Relaxed point defects in GePdO4Cu2 (C2/m)

Each is one defect in a periodic cell, named by the atoms that it adds and removes. Nearby atoms may have rearranged, and its site needn't be the most stable one. Unless it was free, the lattice is the bulk crystal's, which may come from another functional.

One Pd vacancy (Cu20Ge10O40Pd9, charge -2), loosely relaxed in r2SCAN:
79
Lattice="-4.0184 7.2238 -5.4485 -4.0184 -7.2238 -5.4485 -11.6449 0 1.0493" pbc="T T T"
Ge -8.093 0.005 -10.835
O -12.855 0.005 -9.657
Cu -11.007 0.005 -9.542
O -9.19 0.02 -9.338
O -15.001 -1.439 -8.786
O -14.999 1.444 -8.789
Pd -8.937 -1.338 -7.91
Pd -14.762 -2.895 -7.385
Pd -14.76 -0.002 -7.386
Pd -14.762 2.888 -7.385
O -8.714 -2.856 -6.513
O -8.688 0.017 -6.481
O -8.688 2.868 -6.482
Cu -6.859 -5.781 -6.282
Cu -6.859 -2.855 -6.292
Cu -6.87 0.004 -6.277
Cu -6.87 2.882 -6.279
Cu -6.858 5.741 -6.293
O -5.02 -5.78 -6.203
O -5.013 -2.87 -6.21
O -5.022 0.006 -6.162
O -5.022 2.882 -6.163
O -5.013 5.758 -6.209
O -14.533 -4.334 -5.982
O -14.521 -1.439 -5.985
O -14.525 1.443 -5.982
O -14.522 4.325 -5.985
Cu -12.686 -4.336 -5.762
Cu -12.676 -1.446 -5.751
Cu -12.676 4.331 -5.75
Cu -12.677 1.443 -5.744
O -10.844 -4.337 -5.643
O -10.844 -1.453 -5.63
O -10.85 1.443 -5.63
O -10.844 4.34 -5.631
Ge -4.074 -4.342 -5.387
Ge -4.032 -1.452 -5.445
Ge -4.025 1.444 -5.439
Ge -4.032 4.339 -5.445
Ge -9.784 0.006 -4.984
Ge -9.784 2.88 -4.985
Ge -9.834 -5.781 -4.932
Ge -9.828 -2.887 -4.926
Ge -9.828 5.772 -4.926
O -8.838 -4.344 -4.209
O -8.848 -1.468 -4.162
O -8.838 1.443 -4.167
O -8.847 4.353 -4.163
Cu -6.989 -4.34 -4.094
Cu -7.002 -1.484 -4.08
Cu -6.999 1.444 -4.09
Cu -7.001 4.371 -4.079
O -5.172 -4.354 -3.891
O -5.147 -1.48 -3.859
O -5.147 4.369 -3.858
O -5.145 1.444 -3.848
O -14.656 -5.781 -3.692
O -14.659 -2.884 -3.691
O -14.661 -0.001 -3.68
O -14.661 2.887 -3.68
O -14.66 5.77 -3.691
Cu -12.829 -5.78 -3.579
Cu -12.827 -2.891 -3.571
Cu -12.819 -0.001 -3.559
Cu -12.819 2.888 -3.559
Cu -12.828 5.779 -3.572
O -10.982 -2.898 -3.337
O -10.971 -0.004 -3.341
O -10.972 2.891 -3.34
Pd -4.919 -2.997 -2.463
Pd -4.921 -0.031 -2.461
Pd -4.92 2.917 -2.462
Pd -10.743 -1.441 -1.936
Pd -10.742 1.443 -1.937
O -4.695 -1.482 -1.064
O -4.695 1.443 -1.075
O -10.515 -0.004 -0.533
Cu -8.667 0 -0.314
O -6.826 -0.001 -0.194

One Pd vacancy (Cu20Ge10O40Pd9, charge -1, atomic moments summing to 1 μB), loosely relaxed in r2SCAN:
79
Lattice="-4.0184 7.2238 -5.4485 -4.0184 -7.2238 -5.4485 -11.6449 0 1.0493" pbc="T T T"
Ge -8.083 0.007 -10.836
O -12.848 0.004 -9.666
Cu -11.001 0.011 -9.551
O -9.191 0.019 -9.335
O -14.999 -1.441 -8.787
O -14.995 1.444 -8.788
Pd -8.939 -1.336 -7.91
Pd -14.766 -2.896 -7.384
Pd -14.759 -0.003 -7.386
Pd -14.763 2.889 -7.385
O -8.708 -2.853 -6.518
O -8.687 0.017 -6.485
O -8.688 2.869 -6.485
Cu -6.857 -5.781 -6.285
Cu -6.86 -2.867 -6.281
Cu -6.876 0.009 -6.266
Cu -6.877 2.878 -6.269
Cu -6.859 5.753 -6.281
O -5.022 -5.78 -6.194
O -5.018 -2.872 -6.201
O -5.029 0.005 -6.155
O -5.03 2.883 -6.154
O -5.016 5.759 -6.201
O -14.533 -4.334 -5.981
O -14.523 -1.44 -5.985
O -14.529 1.443 -5.983
O -14.523 4.327 -5.984
Cu -12.685 -4.336 -5.758
Cu -12.677 -1.447 -5.748
Cu -12.68 1.441 -5.744
Cu -12.676 4.33 -5.745
O -10.84 -4.336 -5.646
O -10.841 -1.453 -5.637
O -10.851 1.443 -5.636
O -10.84 4.34 -5.639
Ge -4.064 -4.343 -5.387
Ge -4.025 -1.452 -5.447
Ge -4.022 1.444 -5.439
Ge -4.025 4.337 -5.446
Ge -9.795 0.008 -4.984
Ge -9.795 2.877 -4.984
Ge -9.838 -5.781 -4.932
Ge -9.835 -2.887 -4.925
Ge -9.834 5.774 -4.925
O -8.83 -4.343 -4.216
O -8.843 -1.466 -4.171
O -8.836 1.442 -4.176
O -8.844 4.351 -4.172
Cu -6.983 -4.346 -4.105
Cu -7.001 -1.472 -4.09
Cu -7.001 1.445 -4.086
Cu -7.002 4.359 -4.09
O -5.173 -4.355 -3.887
O -5.153 -1.483 -3.854
O -5.153 4.372 -3.854
O -5.151 1.443 -3.845
O -14.655 -5.781 -3.687
O -14.661 -2.884 -3.684
O -14.665 -0.002 -3.677
O -14.663 2.887 -3.677
O -14.662 5.77 -3.683
Cu -12.825 -5.778 -3.579
Cu -12.826 -2.89 -3.574
Cu -12.82 -0.001 -3.564
Cu -12.818 2.887 -3.562
Cu -12.827 5.781 -3.578
O -10.98 -2.897 -3.337
O -10.972 -0.004 -3.341
O -10.971 2.891 -3.341
Pd -4.914 -3 -2.464
Pd -4.921 -0.03 -2.461
Pd -4.92 2.916 -2.462
Pd -10.741 -1.441 -1.936
Pd -10.742 1.443 -1.938
O -4.689 -1.485 -1.069
O -4.69 1.443 -1.078
O -10.515 -0.004 -0.532
Cu -8.668 0.001 -0.312
O -6.824 0 -0.197

One Ge vacancy (Cu20Ge9O40Pd10, charge -4), loosely relaxed in r2SCAN:
79
Lattice="-4.0184 7.2238 -5.4485 -4.0184 -7.2238 -5.4485 -11.6449 0 1.0493" pbc="T T T"
O -12.862 -0.002 -9.654
Cu -11.01 0 -9.566
O -9.237 0 -9.233
O -14.997 -1.442 -8.812
O -14.997 1.443 -8.812
Pd -8.967 -1.431 -7.932
Pd -8.968 1.43 -7.932
Pd -14.75 -2.893 -7.396
Pd -14.76 0 -7.41
Pd -14.75 2.892 -7.395
O -8.695 -2.898 -6.485
O -8.709 0 -6.471
O -8.697 2.896 -6.485
O -5.092 -5.486 -6.388
O -5.092 5.496 -6.374
Cu -6.846 -5.677 -6.292
Cu -6.842 -2.878 -6.289
Cu -6.859 0 -6.286
Cu -6.843 2.877 -6.289
Cu -6.848 5.668 -6.293
O -5.014 -2.813 -6.168
O -5.019 0.001 -6.173
O -5.014 2.815 -6.167
O -14.481 -4.306 -6.004
O -14.511 -1.426 -6.006
O -14.512 1.425 -6.006
O -14.484 4.305 -6.003
Cu -12.66 -4.353 -5.762
Cu -12.674 -1.452 -5.752
Cu -12.675 1.45 -5.751
Cu -12.662 4.35 -5.76
O -10.821 -4.34 -5.671
O -10.835 -1.451 -5.662
O -10.836 1.45 -5.66
O -10.824 4.34 -5.669
Ge -4.017 4.412 -5.449
Ge -9.839 -5.782 -4.926
Ge -9.839 -2.893 -4.926
Ge -9.84 -0.001 -4.926
Ge -9.84 2.892 -4.926
Ge -9.839 5.78 -4.926
Ge -15.661 -4.413 -4.403
Ge -15.662 -1.444 -4.401
Ge -15.663 1.443 -4.401
O -8.856 -4.341 -4.182
O -8.844 -1.451 -4.191
O -8.845 1.45 -4.19
O -8.856 4.338 -4.182
Cu -7.017 -4.351 -4.091
Cu -7.006 -1.45 -4.099
Cu -7.006 1.451 -4.098
Cu -7.017 4.35 -4.088
O -5.196 -4.306 -3.85
O -5.169 -1.426 -3.845
O -5.169 1.425 -3.845
O -5.196 4.304 -3.846
O -14.665 -2.815 -3.684
O -14.662 -0.001 -3.678
O -14.665 2.812 -3.684
Cu -12.832 -5.674 -3.559
Cu -12.836 -2.878 -3.563
Cu -12.822 -0.001 -3.564
Cu -12.836 2.877 -3.563
Cu -12.83 5.673 -3.558
O -14.587 -5.494 -3.473
O -14.584 5.485 -3.465
O -10.983 -2.897 -3.367
O -10.972 -0.001 -3.38
O -10.983 2.896 -3.366
Pd -4.931 -2.894 -2.457
Pd -4.927 2.891 -2.455
Pd -4.917 -0.002 -2.442
Pd -10.711 -1.431 -1.92
Pd -10.711 1.429 -1.919
O -4.681 -1.445 -1.041
O -4.679 1.439 -1.039
O -10.441 -0.002 -0.619
Cu -8.668 -0.001 -0.287
O -6.815 -0.001 -0.199

One Ge vacancy (Cu20Ge9O40Pd10, charge -3, atomic moments summing to 1 μB), loosely relaxed in r2SCAN:
79
Lattice="-4.0184 7.2238 -5.4485 -4.0184 -7.2238 -5.4485 -11.6449 0 1.0493" pbc="T T T"
O -12.854 -0.001 -9.66
Cu -10.995 0.002 -9.595
O -9.228 0 -9.243
O -14.998 -1.443 -8.812
O -15.001 1.444 -8.812
Pd -8.973 -1.434 -7.94
Pd -8.97 1.434 -7.94
Pd -14.753 -2.891 -7.396
Pd -14.768 0 -7.409
Pd -14.752 2.891 -7.395
O -8.698 -2.893 -6.492
O -8.709 -0.001 -6.486
O -8.696 2.891 -6.493
O -5.095 -5.486 -6.384
O -5.09 5.495 -6.371
Cu -6.847 -5.665 -6.278
Cu -6.846 -2.869 -6.289
Cu -6.861 -0.001 -6.286
Cu -6.844 2.866 -6.289
Cu -6.844 5.663 -6.276
O -5.018 -2.813 -6.165
O -5.021 0 -6.171
O -5.015 2.815 -6.164
O -14.484 -4.305 -6.004
O -14.512 -1.426 -6.011
O -14.512 1.424 -6.01
O -14.483 4.305 -6.003
Cu -12.664 -4.334 -5.758
Cu -12.676 -1.445 -5.753
Cu -12.675 1.444 -5.753
Cu -12.663 4.332 -5.761
O -10.826 -4.336 -5.668
O -10.837 -1.448 -5.657
O -10.836 1.448 -5.658
O -10.825 4.336 -5.667
Ge -9.84 -5.779 -4.925
Ge -9.84 -2.891 -4.926
Ge -9.84 -0.001 -4.926
Ge -9.839 2.89 -4.926
Ge -9.838 5.778 -4.926
Ge -15.663 -4.402 -4.403
Ge -15.662 -1.442 -4.401
Ge -15.662 1.441 -4.401
Ge -15.66 4.401 -4.399
O -8.854 -4.337 -4.185
O -8.843 -1.449 -4.194
O -8.843 1.447 -4.195
O -8.852 4.335 -4.184
Cu -7.016 -4.333 -4.091
Cu -7.005 -1.445 -4.098
Cu -7.005 1.444 -4.098
Cu -7.014 4.332 -4.093
O -5.195 -4.306 -3.85
O -5.168 -1.426 -3.842
O -5.168 1.425 -3.841
O -5.193 4.304 -3.848
O -14.663 -2.816 -3.687
O -14.659 -0.001 -3.68
O -14.661 2.811 -3.687
Cu -12.835 -5.664 -3.573
Cu -12.834 -2.866 -3.562
Cu -12.819 -0.001 -3.565
Cu -12.832 2.868 -3.563
Cu -12.831 5.662 -3.572
O -14.589 -5.495 -3.478
O -14.583 5.485 -3.468
O -10.982 -2.892 -3.359
O -10.971 0 -3.366
O -10.98 2.891 -3.359
Pd -4.927 -2.892 -2.456
Pd -4.925 2.889 -2.456
Pd -4.91 -0.002 -2.443
Pd -10.707 -1.434 -1.912
Pd -10.705 1.432 -1.912
O -4.678 -1.445 -1.04
O -4.68 1.441 -1.039
O -10.451 -0.002 -0.608
Cu -8.684 -0.002 -0.255
O -6.825 -0.001 -0.191

One interstitial O atom (Cu20Ge10O41Pd10, charge -2), relaxed in r2SCAN:
81
Lattice="-4.0184 7.2238 -5.4485 -4.0184 -7.2238 -5.4485 -11.6449 0 1.0493" pbc="T T T"
O -12.875 -0.01 -9.646
Cu -11.045 -0.018 -9.555
O -9.212 -0.004 -9.324
Cu -16.906 1.504 -8.866
O -15.005 -1.448 -8.795
O -14.989 1.446 -8.765
Pd -8.975 -1.436 -7.896
Pd -8.969 1.446 -7.922
O -17.183 2.916 -7.506
Pd -14.771 -2.891 -7.397
Pd -14.758 0.006 -7.376
Pd -14.674 2.888 -7.348
Cu -6.742 2.899 -7.177
O -8.758 -2.89 -6.489
O -8.725 0.012 -6.502
O -8.645 2.887 -6.532
Cu -6.908 -5.788 -6.306
Cu -6.912 -2.889 -6.309
Cu -6.874 0.023 -6.311
Cu -6.873 5.733 -6.313
O -5.081 -5.783 -6.221
O -5.086 -2.891 -6.222
O -5.04 0.014 -6.169
O -5.038 5.758 -6.166
O -14.556 -4.337 -6.001
O -14.557 -1.447 -5.995
O -5.057 2.885 -5.973
O -14.516 1.431 -5.937
O -14.515 4.339 -5.94
Cu -12.718 -4.341 -5.687
Cu -12.717 -1.519 -5.66
Cu -12.674 1.471 -5.741
O -10.833 1.452 -5.656
Cu -12.672 4.301 -5.741
O -10.833 4.321 -5.654
O -10.877 -4.338 -5.619
O -10.865 -1.444 -5.638
Ge -4.068 -4.336 -5.477
Ge -4.069 -1.443 -5.477
Ge -4.023 1.459 -5.414
Ge -4.024 4.313 -5.415
Ge -9.797 2.887 -4.959
Ge -9.881 -5.784 -4.894
Ge -9.883 -2.89 -4.895
Ge -9.858 0.001 -4.924
Ge -9.856 5.774 -4.923
O -8.86 -4.336 -4.207
O -8.86 -1.437 -4.201
O -8.831 1.442 -4.216
O -8.833 4.331 -4.212
Cu -7.035 -4.337 -4.107
Cu -7.03 -1.431 -4.105
Cu -7.001 1.443 -4.098
Cu -7.002 4.33 -4.102
O -5.201 -4.338 -3.894
O -5.197 -1.444 -3.877
O -14.744 -5.806 -3.751
O -14.75 -2.865 -3.754
O -5.17 1.425 -3.822
O -5.171 4.347 -3.823
O -14.695 -0.015 -3.667
O -14.691 5.784 -3.667
Cu -12.848 -0.042 -3.564
O -14.629 2.887 -3.613
Cu -12.845 5.81 -3.564
Cu -12.803 2.89 -3.532
Cu -12.894 -2.926 -3.428
O -10.95 2.887 -3.357
O -10.973 -2.891 -3.321
O -10.99 -0.002 -3.347
Pd -4.957 -2.895 -2.473
Pd -4.958 -0.016 -2.445
Pd -4.968 2.887 -2.441
Pd -10.738 -1.457 -1.926
Pd -10.751 1.441 -1.949
O -4.706 -1.464 -1.05
O -4.736 1.439 -1.04
O -10.538 -0.004 -0.546
O -6.846 -0.004 -0.186
Cu -8.698 0.078 -0.206
Ge -0.045 -0.008 -0.027

One interstitial O atom (Cu20Ge10O41Pd10, charge -1, atomic moments summing to 1 μB), relaxed in r2SCAN:
81
Lattice="-4.0184 7.2238 -5.4485 -4.0184 -7.2238 -5.4485 -11.6449 0 1.0493" pbc="T T T"
O -12.875 -0.011 -9.651
Cu -11.043 -0.014 -9.547
O -9.207 -0.003 -9.314
Cu -16.908 1.505 -8.874
O -15.011 -1.444 -8.789
O -14.989 1.449 -8.761
Pd -8.974 -1.439 -7.899
Pd -8.95 1.444 -7.916
O -17.193 2.938 -7.51
Pd -14.773 -2.893 -7.399
Pd -14.766 0.004 -7.377
Pd -14.664 2.885 -7.343
Cu -6.68 2.911 -7.132
O -8.759 -2.889 -6.498
O -8.722 0.004 -6.507
O -8.629 2.887 -6.528
Cu -6.909 -5.787 -6.304
Cu -6.912 -2.892 -6.304
Cu -6.874 0.002 -6.305
Cu -6.873 5.764 -6.307
O -5.082 -5.786 -6.21
O -5.085 -2.891 -6.21
O -5.041 0.015 -6.167
O -5.04 5.759 -6.163
O -14.555 -4.338 -6.002
O -14.563 -1.447 -5.996
O -5.064 2.884 -5.99
O -14.52 1.425 -5.942
O -14.52 4.344 -5.945
Cu -12.716 -4.341 -5.702
Cu -12.723 -1.497 -5.685
Cu -12.674 1.468 -5.747
O -10.832 1.451 -5.659
Cu -12.673 4.307 -5.746
O -10.832 4.323 -5.657
O -10.879 -4.338 -5.615
O -10.876 -1.447 -5.631
Ge -4.07 -4.339 -5.481
Ge -4.07 -1.445 -5.474
Ge -4.027 1.451 -5.414
Ge -4.026 4.319 -5.416
Ge -9.799 2.887 -4.958
Ge -9.879 -5.786 -4.896
Ge -9.881 -2.891 -4.897
Ge -9.86 -0.003 -4.924
Ge -9.858 5.775 -4.924
O -8.856 -4.337 -4.214
O -8.861 -1.44 -4.204
O -8.836 1.437 -4.217
O -8.834 4.333 -4.215
Cu -7.025 -4.34 -4.104
Cu -7.03 -1.437 -4.098
Cu -7.007 1.43 -4.092
Cu -7.005 4.341 -4.093
O -5.187 -4.338 -3.878
O -5.194 -1.447 -3.867
O -14.742 -2.872 -3.753
O -5.173 1.426 -3.828
O -5.172 4.344 -3.828
O -14.737 -5.801 -3.748
O -14.694 -0.018 -3.667
O -14.691 5.786 -3.668
Cu -12.85 -0.023 -3.562
O -14.647 2.885 -3.63
Cu -12.847 5.799 -3.562
Cu -12.813 2.889 -3.546
Cu -12.9 -2.919 -3.434
O -10.961 2.886 -3.356
O -10.976 -2.899 -3.316
O -10.996 -0.007 -3.343
Pd -4.94 -2.894 -2.467
Pd -4.956 -0.013 -2.449
Pd -4.967 2.885 -2.444
Pd -10.75 -1.456 -1.928
Pd -10.755 1.441 -1.949
O -4.703 -1.456 -1.058
O -4.737 1.435 -1.049
O -10.543 -0.006 -0.548
O -6.853 -0.004 -0.181
Cu -8.703 0.06 -0.222
Ge -0.044 -0.006 -0.023

One interstitial Pd atom (Cu20Ge10O40Pd11, charge +2), loosely relaxed in r2SCAN:
81
Lattice="-4.0184 7.2238 -5.4485 -4.0184 -7.2238 -5.4485 -11.6449 0 1.0493" pbc="T T T"
O -12.831 0.025 -9.707
Cu -11.005 0.005 -9.59
O -9.173 0.027 -9.355
O -14.959 -1.413 -8.816
O -14.837 1.484 -8.785
Pd -8.935 -1.41 -7.95
Pd -8.941 1.475 -7.953
Pd -14.736 -2.861 -7.418
Pd -14.639 0.027 -7.422
Pd -14.69 2.927 -7.403
Cu -17.165 0.133 -7.07
O -8.702 -2.849 -6.557
O -8.683 2.914 -6.554
O -8.738 0.033 -6.542
Cu -6.856 -5.756 -6.336
Cu -6.855 -2.836 -6.325
Cu -6.831 2.895 -6.347
Cu -6.849 5.791 -6.342
O -5.028 -5.744 -6.243
O -5.014 -2.839 -6.215
Cu -6.919 0.027 -6.182
O -5.04 0.031 -6.193
O -4.99 2.908 -6.213
O -5.012 5.8 -6.222
O -14.515 -4.306 -6.022
O -14.516 -1.412 -6.012
O -14.479 1.468 -5.999
O -14.504 4.372 -6.01
Cu -12.67 -4.286 -5.799
Cu -12.677 -1.44 -5.764
Cu -12.653 1.496 -5.753
Cu -12.661 4.379 -5.783
O -10.837 -4.306 -5.668
O -10.847 -1.418 -5.656
O -10.83 1.487 -5.666
O -10.83 4.372 -5.674
Ge -9.785 -5.744 -4.993
Ge -9.83 -2.855 -4.959
Ge -9.819 2.923 -4.961
Ge -9.816 5.81 -4.973
Ge -9.846 0.034 -4.947
Ge -15.691 -4.299 -4.451
Ge -15.645 -1.435 -4.406
Ge -15.634 1.497 -4.401
Ge -15.653 4.37 -4.436
O -8.815 -4.293 -4.266
O -8.821 4.364 -4.252
O -8.836 -1.409 -4.236
O -8.833 1.477 -4.228
Cu -6.991 -4.287 -4.138
Cu -7.005 -1.444 -4.089
Cu -7.005 1.504 -4.092
Cu -6.986 4.361 -4.149
O -5.157 -4.299 -3.904
O -5.155 -1.414 -3.901
O -5.154 1.479 -3.905
O -5.142 4.372 -3.909
O -14.74 -5.744 -3.713
O -14.651 -2.874 -3.719
O -14.669 0.026 -3.712
O -14.643 2.934 -3.696
O -14.652 5.827 -3.734
Pd -12.779 -5.721 -3.621
Cu -12.812 -2.897 -3.556
Cu -12.825 0.01 -3.589
Cu -12.809 2.937 -3.589
Cu -12.812 5.865 -3.573
O -10.981 0.032 -3.361
O -10.968 2.931 -3.366
O -10.955 -2.861 -3.349
Pd -4.907 -2.863 -2.502
Pd -4.917 0.03 -2.506
Pd -4.919 2.932 -2.506
Pd -10.718 -1.407 -1.964
Pd -10.745 1.481 -1.974
O -4.675 -1.416 -1.113
O -4.676 1.478 -1.124
O -10.492 0.046 -0.574
Cu -8.647 0.055 -0.331
O -6.809 0.041 -0.222
Ge -11.671 0.031 0.99

One interstitial Pd atom (Cu20Ge10O40Pd11, charge +1, atomic moments summing to 1 μB), loosely relaxed in r2SCAN:
81
Lattice="-4.0184 7.2238 -5.4485 -4.0184 -7.2238 -5.4485 -11.6449 0 1.0493" pbc="T T T"
O -12.83 0.02 -9.714
Cu -11.008 0.004 -9.583
O -9.175 0.025 -9.356
Cu -16.832 -1.337 -9.006
O -14.956 -1.406 -8.816
O -14.818 1.485 -8.784
Pd -8.932 1.469 -7.953
Pd -8.939 -1.411 -7.95
Pd -14.741 -2.857 -7.42
Pd -14.626 0.031 -7.417
Pd -14.68 2.928 -7.401
Cu -17.173 0.211 -7.063
O -8.7 -2.851 -6.554
O -8.686 2.911 -6.552
O -8.739 0.028 -6.537
Cu -6.857 -5.765 -6.35
Cu -6.831 2.893 -6.35
Cu -6.853 -2.842 -6.33
Cu -6.849 5.787 -6.347
O -5.032 -5.748 -6.248
O -5.014 -2.842 -6.217
Cu -6.918 0.021 -6.179
O -5.036 0.034 -6.194
O -4.99 2.911 -6.208
O -5.013 5.798 -6.222
O -14.516 -4.302 -6.026
O -14.515 -1.415 -6.007
O -14.48 1.473 -5.99
O -14.505 4.378 -6.005
Cu -12.662 -4.282 -5.829
Cu -12.674 -1.439 -5.761
Cu -12.65 1.502 -5.758
Cu -12.662 4.389 -5.77
O -10.829 -4.307 -5.672
O -10.844 -1.42 -5.66
O -10.827 1.486 -5.666
O -10.83 4.371 -5.673
Ge -9.79 -5.747 -4.989
Ge -9.829 -2.856 -4.959
Ge -9.821 2.923 -4.96
Ge -9.818 5.807 -4.972
Ge -9.847 0.031 -4.946
Ge -15.69 -4.302 -4.457
Ge -15.643 -1.435 -4.412
Ge -15.632 1.499 -4.402
Ge -15.651 4.372 -4.432
O -8.811 -4.293 -4.272
O -8.835 -1.412 -4.232
O -8.835 1.475 -4.228
O -8.822 4.362 -4.25
Cu -6.99 -4.304 -4.132
Cu -7.004 -1.447 -4.089
Cu -7.007 1.505 -4.091
Cu -6.989 4.354 -4.136
O -5.155 -4.305 -3.906
O -5.152 -1.419 -3.906
O -5.153 1.478 -3.905
O -5.143 4.37 -3.907
O -14.75 -5.745 -3.726
O -14.657 -2.877 -3.719
O -14.673 0.027 -3.71
O -14.645 2.936 -3.692
O -14.657 5.826 -3.727
Pd -12.779 -5.709 -3.613
Cu -12.815 -2.909 -3.568
Cu -12.829 0.023 -3.585
Cu -12.811 2.94 -3.572
O -10.956 -2.865 -3.356
O -10.981 0.032 -3.366
O -10.965 2.932 -3.369
Pd -4.913 -2.867 -2.503
Pd -4.918 0.026 -2.507
Pd -4.914 2.927 -2.505
Pd -10.726 -1.408 -1.967
Pd -10.74 1.48 -1.975
O -4.678 -1.42 -1.114
O -4.679 1.474 -1.122
O -10.499 0.04 -0.576
Cu -8.649 0.051 -0.335
O -6.807 0.037 -0.225
Ge -11.671 0.028 0.988

One interstitial Ge atom (Cu20Ge11O40Pd10, charge +2), loosely relaxed in r2SCAN:
81
Lattice="-4.0184 7.2238 -5.4485 -4.0184 -7.2238 -5.4485 -11.6449 0 1.0493" pbc="T T T"
O -12.852 -0.003 -9.671
Cu -11.018 0.005 -9.541
O -9.165 0.016 -9.319
O -14.996 -1.435 -8.783
O -14.983 1.434 -8.794
Pd -8.94 -1.437 -7.916
Pd -8.935 1.454 -7.913
Pd -14.76 -2.883 -7.395
Pd -14.75 -0.003 -7.384
Ge -17.739 2.868 -7.356
Pd -14.774 2.891 -7.396
O -8.705 -2.886 -6.526
O -8.698 0.011 -6.521
O -8.737 2.893 -6.5
Cu -6.861 -5.787 -6.303
Cu -6.86 -2.881 -6.303
Cu -6.856 0.005 -6.28
Cu -6.856 5.776 -6.281
O -5.018 -5.793 -6.194
O -5.017 -2.872 -6.193
O -5.02 0.016 -6.172
O -5.032 2.891 -6.152
O -5.019 5.766 -6.172
Cu -6.907 2.896 -6.112
O -14.52 -4.333 -6.001
O -14.515 -1.45 -5.978
O -14.532 1.455 -5.99
O -14.532 4.325 -5.99
Cu -12.667 -4.334 -5.828
Cu -12.666 -1.419 -5.803
Cu -12.682 1.446 -5.761
Cu -12.682 4.336 -5.762
O -10.84 -1.442 -5.651
O -10.843 -4.332 -5.644
O -10.848 1.44 -5.639
O -10.849 4.341 -5.64
Ge -4.03 -1.427 -5.462
Ge -4.007 1.437 -5.427
Ge -4.007 4.343 -5.428
Ge -9.825 -5.779 -4.941
Ge -9.825 -2.887 -4.941
Ge -9.84 0.002 -4.926
Ge -9.866 2.891 -4.913
Ge -9.84 5.779 -4.926
Ge -15.704 -4.333 -4.483
O -8.839 -4.334 -4.211
O -8.833 -1.441 -4.22
O -8.846 1.448 -4.203
O -8.847 4.334 -4.2
Cu -7.003 -4.332 -4.109
Cu -7 -1.446 -4.096
Cu -7.019 1.425 -4.023
Cu -7.021 4.365 -4.027
O -5.154 -4.334 -3.89
O -5.148 -1.457 -3.872
O -5.165 1.443 -3.863
O -5.166 4.34 -3.864
Cu -12.798 -5.874 -3.667
O -14.654 -5.75 -3.692
O -14.655 -2.922 -3.686
Cu -12.798 -2.804 -3.659
O -14.657 -0.011 -3.679
O -14.668 2.889 -3.678
O -14.658 5.791 -3.68
Cu -12.821 0.002 -3.564
Cu -12.83 2.89 -3.562
Cu -12.822 5.78 -3.566
O -10.964 -2.877 -3.346
O -10.977 -0.007 -3.334
O -10.986 2.891 -3.332
Pd -4.92 -2.895 -2.467
Pd -4.922 -0.007 -2.468
Pd -4.923 2.891 -2.468
Pd -10.73 -1.443 -1.937
Pd -10.741 1.44 -1.946
O -4.68 -1.455 -1.074
O -4.688 1.443 -1.078
O -10.496 0.004 -0.532
Cu -8.645 -0.034 -0.363
O -6.821 0.001 -0.202
Ge -0.013 -0.016 -0.014

One interstitial Ge atom (Cu20Ge11O40Pd10, charge +1, atomic moments summing to 1 μB), loosely relaxed in r2SCAN:
81
Lattice="-4.0184 7.2238 -5.4485 -4.0184 -7.2238 -5.4485 -11.6449 0 1.0493" pbc="T T T"
O -12.858 -0.006 -9.695
Cu -11.029 0.006 -9.554
O -9.186 0.01 -9.322
O -15.022 1.338 -8.882
O -14.991 -1.443 -8.797
Pd -8.944 -1.435 -7.919
Pd -8.965 1.453 -7.926
Pd -14.759 -2.884 -7.392
Pd -14.749 -0.008 -7.394
Pd -14.783 2.888 -7.425
Ge -17.187 2.839 -7.102
O -8.715 -2.888 -6.527
O -8.693 0.018 -6.53
O -8.743 2.894 -6.517
Cu -6.871 -5.775 -6.305
Cu -6.871 -2.892 -6.304
Cu -6.85 0.021 -6.287
Cu -6.853 5.772 -6.287
O -5.034 -5.784 -6.197
O -5.034 -2.882 -6.195
O -5.014 0.014 -6.156
O -5.018 2.891 -6.153
O -5.016 5.77 -6.159
Cu -6.921 2.907 -6.125
O -14.537 -4.334 -5.995
O -14.524 -1.443 -5.98
O -14.512 1.381 -5.921
O -14.514 4.396 -5.925
Cu -12.692 -4.333 -5.799
Cu -12.673 -1.413 -5.806
O -10.863 -4.332 -5.674
O -10.839 -1.413 -5.716
Cu -12.677 1.426 -5.739
Cu -12.676 4.355 -5.742
O -10.846 1.449 -5.646
O -10.845 4.333 -5.645
Ge -4.057 -4.334 -5.486
Ge -4.037 -1.449 -5.457
Ge -9.865 -5.791 -4.956
Ge -9.868 -2.875 -4.954
Ge -9.841 0.006 -4.945
Ge -9.857 2.89 -4.921
Ge -9.841 5.778 -4.947
Ge -15.605 1.404 -4.352
Ge -15.606 4.378 -4.359
O -8.891 -4.333 -4.197
O -8.843 -1.437 -4.244
O -8.838 1.448 -4.213
O -8.84 4.335 -4.213
Cu -7.048 -4.33 -4.109
Cu -7.014 -1.445 -4.107
Cu -7.009 1.422 -4.054
Cu -7.011 4.376 -4.057
O -5.193 -4.334 -3.89
O -5.172 -1.449 -3.875
O -5.156 1.449 -3.872
O -5.158 4.336 -3.874
Cu -12.844 -5.912 -3.65
O -14.684 -5.773 -3.708
O -14.688 -2.898 -3.698
O -14.666 2.891 -3.66
Cu -12.853 -2.787 -3.608
O -14.661 -0.046 -3.621
Cu -12.823 2.891 -3.557
O -14.661 5.825 -3.626
Cu -12.819 5.796 -3.555
Cu -12.819 -0.015 -3.55
O -11.01 -2.781 -3.431
O -10.972 0.002 -3.348
O -10.977 2.891 -3.335
Pd -4.948 -2.894 -2.479
Pd -4.928 -0.005 -2.471
Pd -4.929 2.893 -2.47
Pd -10.734 -1.436 -1.946
Pd -10.738 1.442 -1.944
O -4.676 -1.46 -1.084
O -4.697 1.448 -1.08
O -10.502 -0.002 -0.535
Cu -8.648 -0.049 -0.381
O -6.817 -0.028 -0.271
Ge -0.019 0.005 -0.012
